Relaxed structures from a DFT study of CHNH2 adsorbed on Si-terminated CoSi2(111)

They can include metastable forms and reference structures, such as a clean host or a free molecule. Learned potentials proposed many of the starting structures, and made any amorphous part.

A slab (CCo36H3NSi72), relaxed in rev-vdW-DF2 with the first 54 atoms held:
113
Lattice="11.3475 0 0 -5.6737 9.8272 0 0 0 27.5" pbc="T T F"
Si 0 2.184 6
Si 3.783 2.184 6
Si 7.565 2.184 6
Si -1.891 5.46 6
Si 1.891 5.46 6
Si 5.674 5.46 6
Si -3.782 8.735 6
Si 0 8.735 6
Si 3.783 8.735 6
Co 1.891 1.092 6.772
Co 5.674 1.092 6.772
Co 9.456 1.092 6.772
Co 0 4.368 6.772
Co 3.783 4.368 6.772
Co 7.565 4.368 6.772
Co -1.891 7.643 6.772
Co 1.891 7.643 6.772
Co 5.674 7.643 6.772
Si 0 0 7.544
Si 3.783 0 7.544
Si 7.565 0 7.544
Si -1.891 3.276 7.544
Si 1.891 3.276 7.544
Si 5.674 3.276 7.544
Si -3.783 6.552 7.544
Si 0 6.552 7.544
Si 3.783 6.552 7.544
Si 1.891 1.092 9.088
Si 5.674 1.092 9.088
Si 9.456 1.092 9.088
Si 0 4.368 9.088
Si 3.783 4.368 9.088
Si 7.565 4.368 9.088
Si -1.891 7.643 9.088
Si 1.891 7.643 9.088
Si 5.674 7.643 9.088
Co 0 0 9.861
Co 3.783 0 9.861
Co 7.565 0 9.861
Co -1.891 3.276 9.861
Co 1.891 3.276 9.861
Co 5.674 3.276 9.861
Co -3.783 6.552 9.861
Co 0 6.552 9.861
Co 3.783 6.552 9.861
Si 0 2.184 10.633
Si 3.783 2.184 10.633
Si 7.565 2.184 10.633
Si -1.891 5.46 10.633
Si 1.891 5.46 10.633
Si 5.674 5.46 10.633
Si -3.782 8.735 10.633
Si 0 8.735 10.633
Si 3.783 8.735 10.633
Si -1.863 3.263 12.187
Si 1.92 3.261 12.181
Si 5.702 3.259 12.193
Si -3.759 6.535 12.194
Si 0.035 6.527 12.194
Si 3.828 6.524 12.195
Si -5.643 9.816 12.192
Si -1.865 9.812 12.194
Si 1.927 9.81 12.191
Co 0.027 2.173 12.945
Co 3.803 2.171 12.942
Co 7.59 2.172 12.938
Co -1.877 5.449 12.932
Co 1.936 5.443 12.94
Co -3.759 8.721 12.94
Co 0.029 8.719 12.934
Co 3.815 8.712 12.932
Co 5.713 5.432 12.956
Si 1.91 1.083 13.708
Si 5.695 1.082 13.704
Si 9.483 1.08 13.691
Si 3.809 4.349 13.729
Si 7.601 4.347 13.749
Si 0.022 4.363 13.692
Si -1.872 7.632 13.709
Si 1.918 7.628 13.708
Si 5.698 7.622 13.716
Si 3.823 2.156 15.248
Si -1.869 5.462 15.247
Si 0.022 8.742 15.241
Si 3.814 8.711 15.247
Si 0.022 2.219 15.254
Si 7.577 2.163 15.252
Si 1.936 5.437 15.255
Si 5.711 5.408 15.277
Si -3.771 8.738 15.255
Co 1.897 1.109 16.011
Co 5.696 1.079 16.013
Co 9.476 1.071 15.976
Co 3.783 4.325 16.048
Co 0.008 4.455 16.01
Co -1.89 7.648 16.017
Co 1.922 7.633 16.015
Co 5.702 7.604 16.019
Co 7.639 4.334 16.085
Si 0.007 6.63 16.638
Si 3.782 0.001 16.684
Si 5.703 3.267 16.715
Si -3.767 6.542 16.71
Si 3.801 6.535 16.684
Si 1.92 9.819 16.685
Si 5.684 9.799 16.655
Si -1.826 3.213 16.757
Si 1.902 3.232 16.837
C 0.512 3.964 17.888
N -0.645 3.157 18.402
H -0.402 2.171 18.59
H 0.793 4.739 18.613
H -1.042 3.56 19.259

A slab (CCo36H3NSi72), relaxed in rev-vdW-DF2 with the first 54 atoms held:
113
Lattice="11.3475 0 0 -5.6737 9.8272 0 0 0 27.5" pbc="T T F"
Si 0 2.184 6
Si 3.783 2.184 6
Si 7.565 2.184 6
Si -1.891 5.46 6
Si 1.891 5.46 6
Si 5.674 5.46 6
Si -3.782 8.735 6
Si 0 8.735 6
Si 3.783 8.735 6
Co 1.891 1.092 6.772
Co 5.674 1.092 6.772
Co 9.456 1.092 6.772
Co 0 4.368 6.772
Co 3.783 4.368 6.772
Co 7.565 4.368 6.772
Co -1.891 7.643 6.772
Co 1.891 7.643 6.772
Co 5.674 7.643 6.772
Si 0 0 7.544
Si 3.783 0 7.544
Si 7.565 0 7.544
Si -1.891 3.276 7.544
Si 1.891 3.276 7.544
Si 5.674 3.276 7.544
Si -3.783 6.552 7.544
Si 0 6.552 7.544
Si 3.783 6.552 7.544
Si 1.891 1.092 9.088
Si 5.674 1.092 9.088
Si 9.456 1.092 9.088
Si 0 4.368 9.088
Si 3.783 4.368 9.088
Si 7.565 4.368 9.088
Si -1.891 7.643 9.088
Si 1.891 7.643 9.088
Si 5.674 7.643 9.088
Co 0 0 9.861
Co 3.783 0 9.861
Co 7.565 0 9.861
Co -1.891 3.276 9.861
Co 1.891 3.276 9.861
Co 5.674 3.276 9.861
Co -3.783 6.552 9.861
Co 0 6.552 9.861
Co 3.783 6.552 9.861
Si 0 2.184 10.633
Si 3.783 2.184 10.633
Si 7.565 2.184 10.633
Si -1.891 5.46 10.633
Si 1.891 5.46 10.633
Si 5.674 5.46 10.633
Si -3.782 8.735 10.633
Si 0 8.735 10.633
Si 3.783 8.735 10.633
Si -1.859 3.255 12.193
Si 1.914 3.259 12.193
Si 5.707 3.256 12.189
Si -3.753 6.533 12.19
Si 0.03 6.535 12.189
Si 3.811 6.542 12.194
Si -5.644 9.813 12.176
Si -1.859 9.81 12.191
Si 1.928 9.81 12.193
Co 3.812 2.171 12.925
Co 7.593 2.168 12.936
Co -1.863 5.444 12.939
Co 1.915 5.448 12.947
Co 5.699 5.439 12.929
Co -3.752 8.718 12.939
Co 0.033 8.719 12.943
Co 0.022 2.166 12.955
Co 3.814 8.728 12.959
Si 1.914 1.078 13.696
Si 5.695 1.08 13.708
Si 9.474 1.084 13.732
Si 0.019 4.354 13.717
Si 3.802 4.355 13.707
Si 7.588 4.355 13.706
Si -1.863 7.628 13.705
Si 1.915 7.633 13.718
Si 5.699 7.629 13.692
Si 3.8 2.174 15.234
Si 7.579 2.172 15.249
Si 5.69 5.438 15.237
Si -3.73 8.707 15.244
Si 0.012 2.162 15.273
Si -1.873 5.448 15.252
Si 1.908 5.448 15.264
Si 0.019 8.726 15.258
Si 3.814 8.739 15.276
Co 1.914 1.077 15.987
Co 5.678 1.091 16.012
Co 0.018 4.352 16.028
Co 3.8 4.35 16.012
Co 7.57 4.356 16.009
Co -1.861 7.627 16.017
Co 1.919 7.641 16.03
Co 5.7 7.619 15.979
Co 9.449 1.097 16.061
Si 7.54 0.003 16.671
Si -1.899 3.306 16.663
Si 1.915 3.259 16.675
Si 5.677 3.27 16.698
Si -3.766 6.536 16.674
Si 0.018 6.54 16.698
Si 3.803 6.527 16.658
Si -5.615 9.786 16.66
Si -1.882 9.824 16.683
C 10.579 0.317 18.274
H 4.112 9.48 18.63
H 0.417 1.857 18.917
N -0.32 1.199 19.181
H 10.49 1.422 20.014

A slab (CCo36H3NSi72), relaxed in rev-vdW-DF2 with the first 54 atoms held:
113
Lattice="11.3475 0 0 -5.6737 9.8272 0 0 0 27.5" pbc="T T F"
Si 0 2.184 6
Si 3.783 2.184 6
Si 7.565 2.184 6
Si -1.891 5.46 6
Si 1.891 5.46 6
Si 5.674 5.46 6
Si -3.782 8.735 6
Si 0 8.735 6
Si 3.783 8.735 6
Co 1.891 1.092 6.772
Co 5.674 1.092 6.772
Co 9.456 1.092 6.772
Co 0 4.368 6.772
Co 3.783 4.368 6.772
Co 7.565 4.368 6.772
Co -1.891 7.643 6.772
Co 1.891 7.643 6.772
Co 5.674 7.643 6.772
Si 0 0 7.544
Si 3.783 0 7.544
Si 7.565 0 7.544
Si -1.891 3.276 7.544
Si 1.891 3.276 7.544
Si 5.674 3.276 7.544
Si -3.783 6.552 7.544
Si 0 6.552 7.544
Si 3.783 6.552 7.544
Si 1.891 1.092 9.088
Si 5.674 1.092 9.088
Si 9.456 1.092 9.088
Si 0 4.368 9.088
Si 3.783 4.368 9.088
Si 7.565 4.368 9.088
Si -1.891 7.643 9.088
Si 1.891 7.643 9.088
Si 5.674 7.643 9.088
Co 0 0 9.861
Co 3.783 0 9.861
Co 7.565 0 9.861
Co -1.891 3.276 9.861
Co 1.891 3.276 9.861
Co 5.674 3.276 9.861
Co -3.783 6.552 9.861
Co 0 6.552 9.861
Co 3.783 6.552 9.861
Si 0 2.184 10.633
Si 3.783 2.184 10.633
Si 7.565 2.184 10.633
Si -1.891 5.46 10.633
Si 1.891 5.46 10.633
Si 5.674 5.46 10.633
Si -3.782 8.735 10.633
Si 0 8.735 10.633
Si 3.783 8.735 10.633
Si -1.862 3.255 12.191
Si 1.926 3.267 12.195
Si 5.706 3.257 12.188
Si -3.752 6.533 12.189
Si 0.031 6.534 12.177
Si 3.809 6.534 12.193
Si -5.647 9.807 12.19
Si -1.851 9.808 12.194
Si 1.918 9.803 12.194
Co 0.03 2.164 12.925
Co 3.817 2.17 12.945
Co 7.59 2.162 12.943
Co -1.865 5.439 12.939
Co 5.701 5.442 12.937
Co -3.755 8.722 12.927
Co 3.807 8.719 12.938
Co 1.919 5.453 12.956
Co 0.033 8.712 12.96
Si 1.916 1.081 13.703
Si 5.698 1.076 13.719
Si 9.481 1.079 13.71
Si 0.023 4.354 13.697
Si 3.805 4.358 13.715
Si 7.582 4.351 13.704
Si -1.872 7.628 13.691
Si 1.919 7.632 13.74
Si 5.697 7.63 13.703
Si 0.027 2.176 15.233
Si -1.902 5.427 15.241
Si 5.7 5.449 15.248
Si -3.764 8.731 15.237
Si 3.809 2.175 15.262
Si 7.592 2.173 15.258
Si 1.907 5.464 15.275
Si 0.03 8.704 15.275
Si 3.806 8.729 15.251
Co 1.908 1.085 16.006
Co 5.699 1.068 16.031
Co 9.495 1.09 16.015
Co 7.574 4.349 16.016
Co 0.013 4.358 15.991
Co 3.798 4.361 16.024
Co -1.884 7.629 15.979
Co 5.703 7.646 16.006
Co 1.938 7.651 16.081
Si 0.025 0 16.694
Si 7.613 0.026 16.672
Si -1.871 3.269 16.683
Si 1.894 3.263 16.672
Si 5.683 3.265 16.698
Si -3.776 6.543 16.672
Si -0.035 6.516 16.671
Si 3.85 6.543 16.656
Si -1.892 9.823 16.659
C 0.76 7.137 18.222
H 0.508 8.145 18.569
H 1.62 5.407 18.915
N 1.346 6.36 19.156
H 1.796 6.769 19.97

A slab (CCo36H3NSi72), relaxed in rev-vdW-DF2 with the first 54 atoms held:
113
Lattice="11.3475 0 0 -5.6737 9.8272 0 0 0 27.5" pbc="T T F"
Si 0 2.184 6
Si 3.783 2.184 6
Si 7.565 2.184 6
Si -1.891 5.46 6
Si 1.891 5.46 6
Si 5.674 5.46 6
Si -3.782 8.735 6
Si 0 8.735 6
Si 3.783 8.735 6
Co 1.891 1.092 6.772
Co 5.674 1.092 6.772
Co 9.456 1.092 6.772
Co 0 4.368 6.772
Co 3.783 4.368 6.772
Co 7.565 4.368 6.772
Co -1.891 7.643 6.772
Co 1.891 7.643 6.772
Co 5.674 7.643 6.772
Si 0 0 7.544
Si 3.783 0 7.544
Si 7.565 0 7.544
Si -1.891 3.276 7.544
Si 1.891 3.276 7.544
Si 5.674 3.276 7.544
Si -3.783 6.552 7.544
Si 0 6.552 7.544
Si 3.783 6.552 7.544
Si 1.891 1.092 9.088
Si 5.674 1.092 9.088
Si 9.456 1.092 9.088
Si 0 4.368 9.088
Si 3.783 4.368 9.088
Si 7.565 4.368 9.088
Si -1.891 7.643 9.088
Si 1.891 7.643 9.088
Si 5.674 7.643 9.088
Co 0 0 9.861
Co 3.783 0 9.861
Co 7.565 0 9.861
Co -1.891 3.276 9.861
Co 1.891 3.276 9.861
Co 5.674 3.276 9.861
Co -3.783 6.552 9.861
Co 0 6.552 9.861
Co 3.783 6.552 9.861
Si 0 2.184 10.633
Si 3.783 2.184 10.633
Si 7.565 2.184 10.633
Si -1.891 5.46 10.633
Si 1.891 5.46 10.633
Si 5.674 5.46 10.633
Si -3.782 8.735 10.633
Si 0 8.735 10.633
Si 3.783 8.735 10.633
Si -1.861 3.26 12.19
Si 1.922 3.257 12.19
Si 5.707 3.267 12.195
Si -3.758 6.535 12.194
Si 0.029 6.533 12.191
Si 3.81 6.538 12.177
Si -5.644 9.807 12.194
Si -1.862 9.808 12.189
Si 1.93 9.811 12.193
Co 0.026 2.169 12.94
Co 3.813 2.164 12.928
Co 7.597 2.173 12.946
Co -1.869 5.444 12.942
Co 1.916 5.441 12.94
Co -3.754 8.72 12.936
Co 0.027 8.722 12.925
Co 5.697 5.453 12.957
Co 3.816 8.719 12.955
Si 1.914 1.08 13.707
Si 5.699 1.079 13.705
Si 9.481 1.079 13.718
Si 0.016 4.353 13.706
Si 3.804 4.353 13.692
Si 7.585 4.358 13.716
Si -1.867 7.632 13.709
Si 1.914 7.629 13.694
Si 5.701 7.636 13.73
Si 3.809 2.163 15.236
Si 1.881 5.432 15.245
Si -3.752 8.725 15.248
Si 0.025 8.726 15.236
Si 0.026 2.173 15.254
Si 7.592 2.172 15.263
Si -1.866 5.451 15.257
Si 5.684 5.464 15.277
Si 3.811 8.714 15.273
Co 1.927 1.082 16.012
Co 5.695 1.076 16.008
Co 9.477 1.076 16.028
Co 3.794 4.344 15.979
Co 0.009 4.351 16.017
Co 7.577 4.365 16.026
Co -1.857 7.643 16.013
Co 1.907 7.627 15.985
Co 5.72 7.651 16.054
Si 0.039 0.029 16.662
Si -1.88 3.265 16.696
Si 1.904 3.261 16.673
Si 5.683 3.253 16.655
Si 0.019 6.547 16.684
Si 3.76 6.512 16.661
Si -3.729 6.555 16.667
Si -1.865 9.821 16.696
Si 1.896 9.811 16.677
C 4.564 6.879 18.284
H 5.365 6.229 18.65
H 3.353 8.406 18.905
N 4.098 7.762 19.18
H 4.623 7.995 20.018
